Relaxed structures: I-42d AgAlTe2(101) on F-43m GaAs(110)

3 cells of AgAlTe2(101) on 6 of GaAs(110), with [1-3-1] along [1-1-4]; the film is strained by +2.9% and +1.8% in the plane and −2.4% along its normal. The learned potential PET-MAD placed the film on the substrate, for up to three pairs of terminations. DFT then relaxed up to 6 Å on each side of the interface, with the rest of the substrate held and the rest of the film rigid, and the same atoms of each slab alone.

The interface (24 Ag, 24 Al, 72 As, 72 Ga and 48 Te atoms), relaxed in r2SCAN+rVV10:
240
Lattice="3.9949 11.2994 0 -11.9848 0 0 0 0 57.6" pbc="T T F"
As -7.998 1.229 6.539
As -4.003 1.229 6.539
As -0.008 1.229 6.539
As -7.998 6.878 6.539
As -4.003 6.878 6.539
As -0.008 6.878 6.539
Ga -9.995 2.421 7.208
Ga -6 2.421 7.208
Ga -2.005 2.421 7.208
Ga -6 8.071 7.208
Ga -2.005 8.071 7.208
Ga 1.99 8.071 7.208
Ga -7.991 0.015 8.692
Ga -3.996 0.015 8.692
Ga -0.001 0.015 8.692
Ga -7.991 5.665 8.692
Ga -3.996 5.665 8.692
Ga -0.001 5.665 8.692
As -9.99 4.246 8.792
As -5.995 4.246 8.792
As -2 4.246 8.792
As -5.995 9.896 8.792
As -2 9.896 8.792
As 1.995 9.896 8.792
As -7.991 1.387 10.758
As -3.996 1.387 10.758
As -0.001 1.387 10.758
Ga -9.988 2.811 10.789
Ga -5.992 2.811 10.789
Ga -1.998 2.811 10.789
As -7.991 7.037 10.758
As -3.996 7.037 10.758
As -0.001 7.037 10.758
Ga -5.992 8.46 10.789
Ga -1.998 8.46 10.789
Ga 1.997 8.46 10.789
Ga -7.99 0 12.771
Ga -3.995 0 12.771
Ga 0 0 12.771
As -9.987 4.237 12.771
As -5.992 4.237 12.771
As -1.997 4.237 12.771
Ga -7.99 5.65 12.771
Ga -3.995 5.65 12.771
Ga 0 5.65 12.771
As -5.992 9.887 12.771
As -1.997 9.887 12.771
As 1.998 9.887 12.771
As -7.99 1.412 14.769
As -3.995 1.412 14.769
As 0 1.412 14.769
Ga -9.987 2.825 14.769
Ga -5.992 2.825 14.769
Ga -1.997 2.825 14.769
As -7.99 7.062 14.769
As -3.995 7.062 14.769
As 0 7.062 14.769
Ga -5.992 8.475 14.769
Ga -1.997 8.475 14.769
Ga 1.998 8.475 14.769
Ga -7.99 0 16.766
Ga -3.995 0 16.766
Ga 0 0 16.766
As -9.987 4.237 16.766
As -5.992 4.237 16.766
As -1.997 4.237 16.766
Ga -7.99 5.65 16.766
Ga -3.995 5.65 16.766
Ga 0 5.65 16.766
As -5.992 9.887 16.766
As -1.997 9.887 16.766
As 1.998 9.887 16.766
As -7.99 1.412 18.764
As -3.995 1.412 18.764
As 0 1.412 18.764
Ga -9.987 2.825 18.764
Ga -5.992 2.825 18.764
Ga -1.997 2.825 18.764
As -7.99 7.062 18.764
As -3.995 7.062 18.764
As 0 7.062 18.764
Ga -5.992 8.475 18.764
Ga -1.997 8.475 18.764
Ga 1.998 8.475 18.764
Ga -7.99 0 20.761
Ga -3.995 0 20.761
Ga 0 0 20.761
As -9.987 4.237 20.761
As -5.992 4.237 20.761
As -1.997 4.237 20.761
Ga -7.99 5.65 20.761
Ga -3.995 5.65 20.761
Ga 0 5.65 20.761
As -5.992 9.887 20.761
As -1.997 9.887 20.761
As 1.998 9.887 20.761
As -7.99 1.412 22.759
As -3.995 1.412 22.759
As 0 1.412 22.759
Ga -9.987 2.825 22.759
Ga -5.992 2.825 22.759
Ga -1.997 2.825 22.759
As -7.99 7.062 22.759
As -3.995 7.062 22.759
As 0 7.062 22.759
Ga -5.992 8.475 22.759
Ga -1.997 8.475 22.759
Ga 1.998 8.475 22.759
As -5.999 4.319 24.668
As -1.946 4.294 24.699
Ga -4.027 11.256 24.725
Ga 0.004 11.258 24.706
Ga -0.028 0.006 24.809
As -9.981 4.198 24.797
Ga -8.019 5.676 24.753
Ga -3.965 5.685 24.777
Ga 0.053 5.662 24.767
As 1.99 9.843 24.81
As -6.031 9.865 24.762
As -2 9.856 24.795
As -4.008 1.658 26.457
Ga -6.092 2.958 26.649
As -7.981 1.391 26.673
Ga -1.946 2.926 26.688
Ga -10.033 2.733 26.789
As -7.993 7.023 26.783
As -3.962 7.06 26.798
Ga -5.964 8.46 26.77
Ga -1.921 8.471 26.848
As -0.047 1.335 26.924
As 0.022 6.992 26.864
Ga 1.992 8.445 26.86
Ga -3.812 0.217 28.28
Ga -3.987 11.166 28.57
As -2.255 4.404 28.677
Ga -7.962 5.404 28.651
As -6.073 3.912 28.81
Ga -4.413 5.734 28.833
As -1.745 10.042 28.798
As -10.066 4.079 28.878
Ga -0.065 5.535 28.874
As -5.798 9.581 28.905
As 1.925 9.925 28.889
Ga -7.779 10.991 28.878
Te -2.368 2.286 30.173
Al 0.01 9.586 30.515
Te -7.958 7.263 30.607
Te -7.578 1.252 30.767
Al -9.868 2.618 30.873
Al -5.348 6.577 30.994
Te -0.207 7.058 31.305
Te -11.392 0.475 31.55
Te -5.816 4.265 32.228
Al -4.966 10.755 32.177
Al -3.755 2.753 32.333
Al 2.223 6.53 32.353
Te -3.837 0.013 32.668
Te -4.588 8.223 32.876
Te -10.256 4.067 33.014
Ag -2.168 6.867 33.584
Ag 2.729 10.842 33.673
Ag -7.838 3.135 33.878
Te -2.521 4.14 34.304
Te -7.901 0.476 34.416
Te 2.844 8.085 34.38
Ag -6.427 7.35 34.951
Ag -1.258 11.081 35.114
Ag -0.011 3.541 35.232
Te 0.065 0.845 35.826
Te -6.593 4.611 35.826
Te -1.266 8.377 35.826
Al -9.438 0.135 36.444
Al -4.111 3.901 36.444
Al 1.216 7.668 36.444
Te -4.064 1.347 37.113
Te 1.263 5.113 37.113
Te -5.396 8.88 37.113
Al -1.667 0.441 37.773
Al -8.325 4.208 37.773
Al -2.998 7.974 37.773
Te -8.469 1.629 38.387
Te -3.142 5.396 38.387
Te 2.184 9.162 38.387
Ag -5.918 0.729 39.132
Ag -0.592 4.496 39.132
Ag -7.25 8.262 39.132
Te -0.789 1.791 39.848
Te -7.447 5.558 39.848
Te -2.121 9.324 39.848
Ag -10.151 1.095 40.566
Ag -4.825 4.862 40.566
Ag 0.502 8.628 40.566
Te -4.857 2.156 41.299
Te 0.47 5.923 41.299
Te -6.189 9.689 41.299
Al -2.375 1.446 41.916
Al -9.033 5.213 41.916
Al -3.707 8.979 41.916
Te -8.986 2.658 42.586
Te -3.66 6.425 42.586
Te 1.667 10.191 42.586
Al -6.589 1.753 43.245
Al -1.262 5.519 43.245
Al -7.921 9.286 43.245
Te -1.407 2.941 43.859
Te -8.065 6.708 43.859
Te -2.738 10.474 43.859
Ag -10.841 2.041 44.604
Ag -5.514 5.807 44.604
Ag -0.188 9.574 44.604
Te -5.711 3.103 45.321
Te -0.385 6.869 45.321
Te -7.043 10.636 45.321
Ag -3.089 2.407 46.038
Ag -9.747 6.173 46.038
Ag -4.42 9.94 46.038
Te -9.786 3.485 46.774
Te -4.46 7.252 46.774
Te 0.867 11.018 46.774
Al -7.315 2.801 47.386
Al -1.988 6.567 47.386
Al 3.338 10.334 47.386
Te -7.244 0.225 48.037
Te -1.917 3.991 48.037
Te -8.575 7.758 48.037
Al 0.509 3.16 48.795
Al -6.149 6.926 48.795
Al -0.822 10.693 48.795
Te -11.488 0.513 49.257
Te -6.162 4.279 49.257
Te -0.835 8.046 49.257
Ag -3.761 2.692 49.587
Ag 1.565 6.458 49.587
Ag -5.093 10.225 49.587
Ag -1.929 0.494 50.3
Ag -8.588 4.261 50.3
Ag -3.261 8.027 50.3
Te -4.435 0.509 51.089
Te 0.891 4.275 51.089
Te -5.767 8.042 51.089

The strained slab of I-42d AgAlTe2(101) alone (24 Ag, 24 Al and 48 Te atoms), relaxed in r2SCAN+rVV10:
96
Lattice="3.9949 11.2994 0 -11.9848 0 0 0 0 34.56" pbc="T T F"
Te -1.617 3.338 6.96
Te -8.275 7.104 6.96
Te -2.948 10.871 6.96
Te -5.788 3.69 7.914
Te -0.461 7.456 7.914
Te -7.119 11.223 7.914
Al 0.404 2.445 8.212
Al -6.254 6.212 8.212
Al -0.927 9.978 8.212
Al -3.407 2.947 8.794
Al 1.919 6.713 8.794
Al -4.739 10.48 8.794
Te -3.401 0.327 9.478
Te -10.059 4.093 9.478
Te -4.732 7.86 9.478
Ag -7.462 3.16 10.103
Ag -2.135 6.927 10.103
Ag 3.191 10.693 10.103
Te -7.857 0.5 10.901
Te -2.531 4.267 10.901
Te 2.796 8.033 10.901
Ag 0.111 3.563 11.554
Ag -6.547 7.33 11.554
Ag -1.221 11.096 11.554
Te 0.055 0.87 12.338
Te -6.604 4.636 12.338
Te -1.277 8.403 12.338
Al -9.448 0.16 12.955
Al -4.122 3.927 12.955
Al 1.205 7.693 12.955
Te -4.075 1.372 13.624
Te 1.252 5.138 13.624
Te -5.406 8.905 13.624
Al -1.677 0.467 14.284
Al -8.336 4.233 14.284
Al -3.009 7.999 14.284
Te -8.48 1.655 14.898
Te -3.153 5.421 14.898
Te 2.173 9.188 14.898
Ag -5.929 0.754 15.643
Ag -0.603 4.521 15.643
Ag -7.261 8.287 15.643
Te -0.8 1.816 16.36
Te -7.458 5.583 16.36
Te -2.131 9.349 16.36
Ag -10.162 1.121 17.077
Ag -4.835 4.887 17.077
Ag 0.491 8.653 17.077
Te -4.868 2.181 17.81
Te 0.459 5.948 17.81
Te -6.199 9.714 17.81
Al -2.386 1.472 18.427
Al -9.044 5.238 18.427
Al -3.718 9.005 18.427
Te -8.997 2.683 19.097
Te -3.671 6.45 19.097
Te 1.656 10.216 19.097
Al -6.6 1.778 19.756
Al -1.273 5.545 19.756
Al -7.932 9.311 19.756
Te -1.417 2.966 20.37
Te -8.076 6.733 20.37
Te -2.749 10.499 20.37
Ag -10.852 2.066 21.115
Ag -5.525 5.832 21.115
Ag -0.198 9.599 21.115
Te -5.722 3.128 21.832
Te -0.395 6.894 21.832
Te -7.054 10.661 21.832
Ag -3.1 2.432 22.549
Ag -9.758 6.199 22.549
Ag -4.431 9.965 22.549
Te -9.797 3.51 23.285
Te -4.47 7.277 23.285
Te 0.856 11.043 23.285
Al -7.326 2.826 23.897
Al -1.999 6.593 23.897
Al 3.327 10.359 23.897
Te -7.254 0.25 24.548
Te -1.928 4.016 24.548
Te -8.586 7.783 24.548
Al 0.499 3.185 25.306
Al -6.16 6.952 25.306
Al -0.833 10.718 25.306
Te -11.499 0.538 25.768
Te -6.172 4.304 25.768
Te -0.846 8.071 25.768
Ag -3.772 2.717 26.099
Ag 1.555 6.483 26.099
Ag -5.104 10.25 26.099
Ag -1.94 0.52 26.811
Ag -8.598 4.286 26.811
Ag -3.272 8.053 26.811
Te -4.446 0.534 27.601
Te 0.881 4.3 27.601
Te -5.778 8.067 27.601

The interface (24 Ag, 24 Al, 72 As, 72 Ga and 48 Te atoms), relaxed in r2SCAN+rVV10:
240
Lattice="3.9949 11.2994 0 -11.9848 0 0 0 0 60.48" pbc="T T F"
As -7.998 1.229 7.887
As -4.003 1.229 7.887
As -0.008 1.229 7.887
As -7.998 6.878 7.887
As -4.003 6.878 7.887
As -0.008 6.878 7.887
Ga -9.995 2.421 8.556
Ga -6 2.421 8.556
Ga -2.005 2.421 8.556
Ga -6 8.071 8.556
Ga -2.005 8.071 8.556
Ga 1.99 8.071 8.556
Ga -7.991 0.015 10.041
Ga -3.996 0.015 10.041
Ga -0.001 0.015 10.041
Ga -7.991 5.665 10.041
Ga -3.996 5.665 10.041
Ga -0.001 5.665 10.041
As -9.99 4.246 10.141
As -5.995 4.246 10.141
As -2 4.246 10.141
As -5.995 9.896 10.141
As -2 9.896 10.141
As 1.995 9.896 10.141
As -7.991 1.387 12.107
As -3.996 1.387 12.107
As -0.001 1.387 12.107
Ga -9.988 2.811 12.138
Ga -5.992 2.811 12.138
Ga -1.998 2.811 12.138
As -7.991 7.037 12.107
As -3.996 7.037 12.107
As -0.001 7.037 12.107
Ga -5.992 8.46 12.138
Ga -1.998 8.46 12.138
Ga 1.997 8.46 12.138
Ga -7.99 0 14.12
Ga -3.995 0 14.12
Ga 0 0 14.12
As -9.987 4.237 14.12
As -5.992 4.237 14.12
As -1.997 4.237 14.12
Ga -7.99 5.65 14.12
Ga -3.995 5.65 14.12
Ga 0 5.65 14.12
As -5.992 9.887 14.12
As -1.997 9.887 14.12
As 1.998 9.887 14.12
As -7.99 1.412 16.117
As -3.995 1.412 16.117
As 0 1.412 16.117
Ga -9.987 2.825 16.117
Ga -5.992 2.825 16.117
Ga -1.997 2.825 16.117
As -7.99 7.062 16.117
As -3.995 7.062 16.117
As 0 7.062 16.117
Ga -5.992 8.475 16.117
Ga -1.997 8.475 16.117
Ga 1.998 8.475 16.117
Ga -7.99 0 18.115
Ga -3.995 0 18.115
Ga 0 0 18.115
As -9.987 4.237 18.115
As -5.992 4.237 18.115
As -1.997 4.237 18.115
Ga -7.99 5.65 18.115
Ga -3.995 5.65 18.115
Ga 0 5.65 18.115
As -5.992 9.887 18.115
As -1.997 9.887 18.115
As 1.998 9.887 18.115
As -7.99 1.412 20.112
As -3.995 1.412 20.112
As 0 1.412 20.112
Ga -9.987 2.825 20.112
Ga -5.992 2.825 20.112
Ga -1.997 2.825 20.112
As -7.99 7.062 20.112
As -3.995 7.062 20.112
As 0 7.062 20.112
Ga -5.992 8.475 20.112
Ga -1.997 8.475 20.112
Ga 1.998 8.475 20.112
Ga -7.99 0 22.11
Ga -3.995 0 22.11
Ga 0 0 22.11
As -9.987 4.237 22.11
As -5.992 4.237 22.11
As -1.997 4.237 22.11
Ga -7.99 5.65 22.11
Ga -3.995 5.65 22.11
Ga 0 5.65 22.11
As -5.992 9.887 22.11
As -1.997 9.887 22.11
As 1.998 9.887 22.11
As -7.99 1.412 24.107
As -3.995 1.412 24.107
As 0 1.412 24.107
Ga -9.987 2.825 24.107
Ga -5.992 2.825 24.107
Ga -1.997 2.825 24.107
As -7.99 7.062 24.107
As -3.995 7.062 24.107
As 0 7.062 24.107
Ga -5.992 8.475 24.107
Ga -1.997 8.475 24.107
Ga 1.998 8.475 24.107
Ga -4.007 0.003 26.112
As -5.996 4.235 26.129
As -2.005 4.231 26.114
As -9.99 4.262 26.065
Ga -7.982 5.662 26.1
Ga -4.001 5.654 26.097
Ga -0.018 5.674 26.135
As -1.969 9.834 26.142
As -5.992 9.89 26.109
As 1.986 9.888 26.071
Ga -3.95 11.247 26.061
Ga 3.981 11.289 26.101
As -7.944 1.415 28.02
Ga -9.99 2.759 27.968
As -4.013 1.388 28.132
As 0.006 1.361 28.101
Ga -1.988 2.782 28.098
As -8.032 7.118 28.11
As -4.01 7.123 28.103
Ga -6.031 8.515 28.141
Ga 1.956 8.571 28.119
Ga -5.948 2.852 28.169
As 0.03 7.058 28.185
Ga -1.971 8.476 28.216
Ga -3.954 5.275 29.63
Ga -7.909 5.291 29.672
Ga -3.919 11.022 29.72
As -9.892 3.971 30.036
Ga 0.092 5.368 29.973
As 2.004 9.951 30.076
As -6.126 10.087 30.105
Ga -0.08 11.197 30.092
As -1.932 4.055 30.174
As -5.953 4.08 30.343
Ga -0.187 0.33 30.37
As -2.025 9.72 30.363
Ag -10.542 2.024 31.634
Te -5.797 8.374 32.055
Ag 1.605 8.534 32.07
Ag -3.66 3.959 32.193
Te -3.941 1.288 32.405
Te 0.779 6.07 32.477
Ag -1.007 1.347 32.586
Ag -2.978 8.725 32.599
Ag -8.911 4.617 33.118
Te -8.332 1.922 33.58
Te -3.073 6.021 33.831
Te 2.536 10.042 34.107
Al -5.786 1.24 34.255
Al -7.138 8.86 34.331
Al -0.629 5.276 34.499
Te -7.23 6.242 34.884
Te -1.875 9.977 34.922
Te -0.457 2.667 34.975
Al -10.025 1.689 35.624
Al -4.845 5.434 35.698
Al 0.577 9.251 35.662
Te -4.928 2.826 36.219
Te -6.182 10.408 36.269
Te 0.452 6.719 36.382
Ag -2.361 2.008 37.02
Ag -9.02 5.774 37.02
Ag -3.693 9.541 37.02
Te -9.217 3.07 37.736
Te -3.89 6.836 37.736
Te 1.436 10.603 37.736
Ag -6.594 2.374 38.454
Ag -1.268 6.141 38.454
Ag -7.926 9.907 38.454
Te -1.3 3.435 39.187
Te -7.958 7.201 39.187
Te -2.632 10.968 39.187
Al -10.803 2.725 39.804
Al -5.476 6.492 39.804
Al -0.15 10.258 39.804
Te -10.756 0.171 40.474
Te -5.429 3.937 40.474
Te -0.103 7.704 40.474
Al -3.032 3.032 41.133
Al 2.294 6.798 41.133
Al -4.364 10.565 41.133
Te -3.176 0.453 41.747
Te -9.834 4.22 41.747
Te -4.508 7.986 41.747
Ag -7.284 3.319 42.492
Ag -1.957 7.086 42.492
Ag 3.369 10.852 42.492
Te -7.481 0.615 43.209
Te -2.154 4.381 43.209
Te -8.813 8.148 43.209
Ag 0.468 3.686 43.926
Ag -6.19 7.452 43.926
Ag -0.863 11.219 43.926
Te -11.549 0.98 44.659
Te -6.222 4.746 44.659
Te -0.896 8.513 44.659
Al -9.067 0.27 45.277
Al -3.741 4.037 45.277
Al 1.586 7.803 45.277
Te -3.694 1.482 45.946
Te 1.633 5.249 45.946
Te -5.025 9.015 45.946
Al -1.296 0.577 46.606
Al -7.954 4.343 46.606
Al -2.628 8.11 46.606
Te -8.099 1.765 47.22
Te -2.772 5.531 47.22
Te 2.555 9.298 47.22
Ag -5.546 0.911 48.018
Ag -0.219 4.678 48.018
Ag -6.878 8.444 48.018
Te -0.435 1.953 48.662
Te -7.094 5.719 48.662
Te -1.767 9.486 48.662
Ag -9.781 1.426 49.451
Ag -4.455 5.193 49.451
Ag 0.872 8.959 49.451
Te -4.431 2.439 50.093
Te 0.896 6.205 50.093
Te -5.762 9.972 50.093
Al -1.96 1.56 50.778
Al -8.618 5.327 50.778
Al -3.291 9.093 50.778
Al -6.492 1.556 51.358
Al -1.165 5.322 51.358
Al -7.824 9.089 51.358
Te -8.717 2.831 51.641
Te -3.39 6.597 51.641
Te 1.936 10.364 51.641
Te -0.997 3.118 52.613
Te -7.655 6.884 52.613
Te -2.329 10.651 52.613

The strained slab of I-42d AgAlTe2(101) alone (24 Ag, 24 Al and 48 Te atoms), relaxed in r2SCAN+rVV10:
96
Lattice="3.9949 11.2994 0 -11.9848 0 0 0 0 34.56" pbc="T T F"
Te -4.569 1.383 6.957
Te 0.757 5.149 6.957
Te -5.901 8.915 6.957
Ag -3.729 3.751 7.692
Ag 1.598 7.517 7.693
Ag -5.06 11.284 7.691
Ag -2.283 1.285 8.451
Ag -8.941 5.051 8.451
Ag -3.615 8.818 8.452
Te -8.266 2.252 8.78
Te -2.94 6.019 8.78
Te 2.387 9.786 8.78
Al -5.763 1.396 9.241
Al -0.437 5.163 9.24
Al -7.095 8.929 9.241
Te -0.466 2.602 10.012
Te -7.124 6.368 10.012
Te -1.797 10.135 10.012
Al -10.043 1.681 10.661
Al -4.716 5.447 10.661
Al 0.611 9.214 10.661
Te -4.89 2.878 11.269
Te 0.437 6.645 11.269
Te -6.222 10.411 11.269
Ag -2.351 2.016 12.013
Ag -9.009 5.783 12.013
Ag -3.683 9.549 12.013
Te -9.207 3.078 12.73
Te -3.88 6.844 12.73
Te 1.447 10.611 12.73
Ag -6.584 2.382 13.447
Ag -1.257 6.149 13.447
Ag -7.916 9.915 13.447
Te -1.29 3.443 14.181
Te -7.948 7.209 14.181
Te -2.621 10.976 14.181
Al -10.793 2.733 14.798
Al -5.466 6.5 14.798
Al -0.14 10.266 14.798
Te -10.746 0.179 15.468
Te -5.419 3.945 15.468
Te -0.093 7.712 15.468
Al -3.022 3.04 16.127
Al 2.305 6.806 16.127
Al -4.354 10.573 16.127
Te -3.166 0.462 16.741
Te -9.824 4.228 16.741
Te -4.498 7.995 16.741
Ag -7.274 3.328 17.486
Ag -1.947 7.094 17.486
Ag 3.38 10.861 17.486
Te -7.471 0.623 18.203
Te -2.144 4.39 18.203
Te -8.802 8.156 18.203
Ag 0.478 3.694 18.92
Ag -6.18 7.46 18.92
Ag -0.853 11.227 18.92
Te -11.539 0.988 19.653
Te -6.212 4.755 19.653
Te -0.886 8.521 19.653
Al -9.057 0.279 20.27
Al -3.73 4.045 20.27
Al 1.596 7.812 20.27
Te -3.683 1.49 20.94
Te 1.643 5.257 20.94
Te -5.015 9.023 20.94
Al -1.286 0.585 21.6
Al -7.944 4.351 21.6
Al -2.618 8.118 21.6
Te -8.088 1.773 22.214
Te -2.762 5.54 22.214
Te 2.565 9.306 22.214
Ag -5.536 0.919 23.012
Ag -0.209 4.686 23.012
Ag -6.867 8.452 23.012
Te -0.425 1.961 23.656
Te -7.084 5.728 23.656
Te -1.757 9.494 23.656
Ag -9.771 1.434 24.445
Ag -4.444 5.201 24.445
Ag 0.882 8.967 24.445
Te -4.42 2.447 25.086
Te 0.906 6.213 25.086
Te -5.752 9.98 25.086
Al -1.95 1.568 25.772
Al -8.608 5.335 25.772
Al -3.281 9.101 25.772
Al -6.482 1.564 26.351
Al -1.155 5.33 26.351
Al -7.813 9.097 26.351
Te -8.707 2.839 26.634
Te -3.38 6.605 26.634
Te 1.946 10.372 26.634
Te -0.987 3.126 27.607
Te -7.645 6.892 27.607
Te -2.318 10.659 27.607
